Relaxed structures from a DFT study of Cl2 adsorbed on amorphous InGaZnO4 with 6.9 OH per nm²

They can include metastable forms and reference structures, such as a clean host or a free molecule. Learned potentials proposed many of the starting structures, and made any amorphous part.

A slab (Cl2Ga12H14In12O55Zn12), relaxed in r2SCAN+rVV10 with the first 49 atoms held:
107
Lattice="10.829 0 0 0.3179 10.7511 0 0 0 29" pbc="T T F"
H 6.159 1.301 5.038
H 9.985 6.903 5
O 6.706 1.677 5.732
H 1.831 8.44 5.737
O 10.09 6.826 5.95
H 6.772 5.285 6.134
O 8.868 9.608 6.05
O 2.513 8.651 6.381
H 3.297 10.146 6.561
Zn 3.717 7.121 6.902
Zn 6.086 3.032 7.03
O 6.423 4.947 6.963
O 2.601 5.678 7.016
In 7.698 0.346 7.124
Zn 0.766 6.134 7.088
Ga 9.493 8.29 7.071
O 3.888 10.652 7.162
O 5.386 7.717 7.442
O 4.489 2.702 8.114
O 0.259 7.92 8.051
O 1.716 3.176 8.243
Zn 1.709 9.127 8.236
Ga 4.83 9.322 8.173
O 7.258 2.042 8.269
In 2.622 1.39 8.402
H 9.552 5.044 8.396
O 10.501 5.272 8.447
O 8.415 7.617 8.45
O 6.345 10.305 8.376
In 3.377 4.463 8.578
In 6.727 6.307 8.645
O 9.246 10.389 8.787
O 0.994 0.127 8.881
O 3.435 8.629 9.243
In 5.629 1.426 9.6
O 8.09 4.944 9.619
O 4.987 5.459 9.582
Ga 10.218 0.599 9.681
O 9.913 2.411 9.734
Zn 8.079 2.971 9.749
In 10.23 7.105 9.838
In 7.68 9.351 9.783
In 0.573 3.853 9.89
O 3.678 0.929 10.12
O 2.184 5.177 10.183
Zn 4.381 7.154 10.381
O 6.287 7.765 10.385
O 6.467 2.804 10.964
Zn 2.419 8.977 10.968
O 0.555 8.511 10.889
O 6.579 0.072 10.967
O 1.538 2.361 11.118
O 10.399 5.537 11.209
Zn 5.677 4.573 11.294
Ga 8.681 4.973 11.439
O 9.961 0.345 11.524
O 8.758 8.316 11.479
Ga 2.893 1.187 11.865
O 3.309 7.32 11.904
Ga 7.098 7.536 12.064
Ga 10.275 9.344 12.104
O 8.912 3.308 12.222
O 7.187 5.713 12.217
In 2.32 5.426 12.276
O 3.057 10.103 12.321
In 10.75 2.178 12.448
In 6.561 1.264 12.591
O 4.269 4.603 12.665
O 4.457 1.639 12.872
O 6.02 8.421 13.228
Zn 4.109 8.617 13.156
O 1.624 1.325 13.447
O 0.975 4.064 13.526
Ga 4.736 3.224 13.757
O 1.365 6.587 13.83
O 10.79 9.608 13.854
O 6.61 2.948 13.977
Ga 8.412 3.381 14.038
O 7.788 10.741 13.996
Zn 1.891 10.284 14.195
H 1.887 7.281 14.287
O 9.747 2.129 14.46
O 9.131 4.984 14.551
Ga 6.94 9.233 14.62
Ga 0.247 5.364 14.745
O 2.929 8.692 14.741
Zn 9.205 0.334 14.774
O 8.28 7.999 14.874
In 1.495 2.548 15.092
O 3.626 3.146 15.266
Zn 10.275 8.475 15.342
H 3.476 8.845 15.524
Ga 8.575 6.372 15.648
H 3.722 3.871 15.893
O 5.689 9.411 15.923
O 1.446 0.67 16.014
O 10.393 6.692 15.97
O 0.983 4.274 16.184
H 5.598 10.319 16.228
O 10.062 10.133 16.399
H 0.657 0.413 16.515
H 0.508 4.321 17.018
O 7.451 5.833 16.968
H 6.623 6.322 17.018
Cl 6.982 1.452 17.14
Cl 7.174 3.51 17.082
H 9.444 10.131 17.135

A slab (Cl2Ga12H14In12O55Zn12), relaxed in r2SCAN+rVV10 with the first 49 atoms held:
107
Lattice="10.829 0 0 0.3179 10.7511 0 0 0 29" pbc="T T F"
H 6.159 1.301 5.038
H 9.985 6.903 5
O 6.706 1.677 5.732
H 1.831 8.44 5.737
O 10.09 6.826 5.95
H 6.772 5.285 6.134
O 8.868 9.608 6.05
O 2.513 8.651 6.381
H 3.297 10.146 6.561
Zn 3.717 7.121 6.902
Zn 6.086 3.032 7.03
O 6.423 4.947 6.963
O 2.601 5.678 7.016
In 7.698 0.346 7.124
Zn 0.766 6.134 7.088
Ga 9.493 8.29 7.071
O 3.888 10.652 7.162
O 5.386 7.717 7.442
O 4.489 2.702 8.114
O 0.259 7.92 8.051
O 1.716 3.176 8.243
Zn 1.709 9.127 8.236
Ga 4.83 9.322 8.173
O 7.258 2.042 8.269
In 2.622 1.39 8.402
H 9.552 5.044 8.396
O 10.501 5.272 8.447
O 8.415 7.617 8.45
O 6.345 10.305 8.376
In 3.377 4.463 8.578
In 6.727 6.307 8.645
O 9.246 10.389 8.787
O 0.994 0.127 8.881
O 3.435 8.629 9.243
In 5.629 1.426 9.6
O 8.09 4.944 9.619
O 4.987 5.459 9.582
Ga 10.218 0.599 9.681
O 9.913 2.411 9.734
Zn 8.079 2.971 9.749
In 10.23 7.105 9.838
In 7.68 9.351 9.783
In 0.573 3.853 9.89
O 3.678 0.929 10.12
O 2.184 5.177 10.183
Zn 4.381 7.154 10.381
O 6.287 7.765 10.385
O 6.467 2.804 10.964
Zn 2.419 8.977 10.968
O 0.564 8.507 10.88
O 6.588 0.074 10.972
O 1.532 2.36 11.12
O 10.4 5.54 11.213
Zn 5.671 4.571 11.294
Ga 8.678 4.979 11.434
O 8.767 8.322 11.443
O 9.956 0.346 11.521
Ga 2.891 1.193 11.861
O 3.299 7.317 11.903
Ga 7.12 7.544 12.081
Ga 10.279 9.341 12.081
O 8.918 3.313 12.21
O 7.184 5.717 12.218
In 2.301 5.432 12.277
O 3.043 10.108 12.327
In 10.751 2.175 12.457
In 6.534 1.25 12.6
O 4.248 4.597 12.654
O 4.451 1.646 12.857
Zn 4.096 8.612 13.148
O 6 8.473 13.194
O 1.63 1.342 13.457
O 0.987 4.063 13.544
Ga 4.726 3.236 13.756
O 1.313 6.596 13.82
O 10.811 9.639 13.823
O 6.596 2.937 13.977
Ga 8.392 3.354 14.013
O 7.4 0.027 14.092
Zn 1.901 10.303 14.185
H 1.863 7.27 14.276
O 9.717 2.101 14.438
O 8.384 7.917 14.448
O 9.112 4.927 14.586
Ga 7.019 9.161 14.573
O 2.906 8.685 14.73
Zn 9.204 0.309 14.751
Ga 0.226 5.342 14.763
In 1.547 2.57 15.103
Zn 10.329 8.429 15.23
O 3.636 3.183 15.273
Ga 8.537 6.416 15.499
H 3.373 8.745 15.571
O 10.341 6.692 15.947
O 1.472 0.679 16.02
H 4.116 2.833 16.04
O 6.048 8.921 16.098
O 0.9 4.241 16.198
O 9.989 10.039 16.35
H 0.701 0.436 16.552
H 6.579 6.977 16.69
H 6.061 9.668 16.702
O 7.256 6.282 16.778
Cl 6.527 4.179 17.045
H 0.42 4.272 17.029
H 9.374 9.97 17.085
Cl 5.924 2.175 17.297

A slab (Cl2Ga12H14In12O55Zn12), relaxed in r2SCAN+rVV10 with the first 49 atoms held:
107
Lattice="10.829 0 0 0.3179 10.7511 0 0 0 29" pbc="T T F"
H 6.159 1.301 5.038
H 9.985 6.903 5
O 6.706 1.677 5.732
H 1.831 8.44 5.737
O 10.09 6.826 5.95
H 6.772 5.285 6.134
O 8.868 9.608 6.05
O 2.513 8.651 6.381
H 3.297 10.146 6.561
Zn 3.717 7.121 6.902
Zn 6.086 3.032 7.03
O 6.423 4.947 6.963
O 2.601 5.678 7.016
In 7.698 0.346 7.124
Zn 0.766 6.134 7.088
Ga 9.493 8.29 7.071
O 3.888 10.652 7.162
O 5.386 7.717 7.442
O 4.489 2.702 8.114
O 0.259 7.92 8.051
O 1.716 3.176 8.243
Zn 1.709 9.127 8.236
Ga 4.83 9.322 8.173
O 7.258 2.042 8.269
In 2.622 1.39 8.402
H 9.552 5.044 8.396
O 10.501 5.272 8.447
O 8.415 7.617 8.45
O 6.345 10.305 8.376
In 3.377 4.463 8.578
In 6.727 6.307 8.645
O 9.246 10.389 8.787
O 0.994 0.127 8.881
O 3.435 8.629 9.243
In 5.629 1.426 9.6
O 8.09 4.944 9.619
O 4.987 5.459 9.582
Ga 10.218 0.599 9.681
O 9.913 2.411 9.734
Zn 8.079 2.971 9.749
In 10.23 7.105 9.838
In 7.68 9.351 9.783
In 0.573 3.853 9.89
O 3.678 0.929 10.12
O 2.184 5.177 10.183
Zn 4.381 7.154 10.381
O 6.287 7.765 10.385
O 6.467 2.804 10.964
Zn 2.419 8.977 10.968
O 0.559 8.505 10.889
O 6.586 0.076 10.972
O 1.544 2.355 11.109
O 10.398 5.536 11.208
Zn 5.677 4.575 11.29
Ga 8.681 4.972 11.445
O 9.966 0.339 11.524
O 8.759 8.317 11.477
Ga 2.898 1.189 11.867
O 3.305 7.319 11.902
Ga 7.097 7.541 12.065
Ga 10.28 9.338 12.1
O 8.898 3.28 12.187
O 7.181 5.718 12.211
In 2.321 5.426 12.276
O 3.057 10.105 12.32
In 10.757 2.179 12.434
In 6.56 1.275 12.593
O 4.273 4.608 12.663
O 4.46 1.65 12.882
O 6.016 8.453 13.207
Zn 4.104 8.613 13.155
O 1.624 1.325 13.445
O 0.985 4.065 13.503
Ga 4.739 3.239 13.766
O 1.363 6.589 13.84
O 10.79 9.598 13.853
O 7.456 0.037 14.042
O 6.613 2.953 14.017
Ga 8.416 3.372 14.007
Zn 1.896 10.282 14.192
H 1.889 7.276 14.304
O 9.756 2.132 14.441
O 9.138 5.012 14.388
Ga 6.926 9.255 14.608
Ga 0.231 5.356 14.72
O 2.931 8.689 14.743
Zn 9.238 0.328 14.751
O 8.267 8.015 14.817
In 1.486 2.548 15.09
O 3.615 3.174 15.268
Zn 10.252 8.451 15.329
Ga 8.516 6.347 15.505
H 3.483 8.843 15.522
H 3.683 3.937 15.853
O 10.315 6.661 15.946
O 5.684 9.431 15.919
O 1.451 0.664 16.005
O 0.941 4.267 16.169
H 5.616 10.335 16.239
O 10.044 10.105 16.384
H 0.666 0.418 16.517
O 7.193 5.61 16.524
H 0.388 4.241 16.958
H 9.426 10.119 17.118
H 6.88 6.17 17.242
Cl 8.393 3.775 17.398
Cl 9.573 2.195 18.027
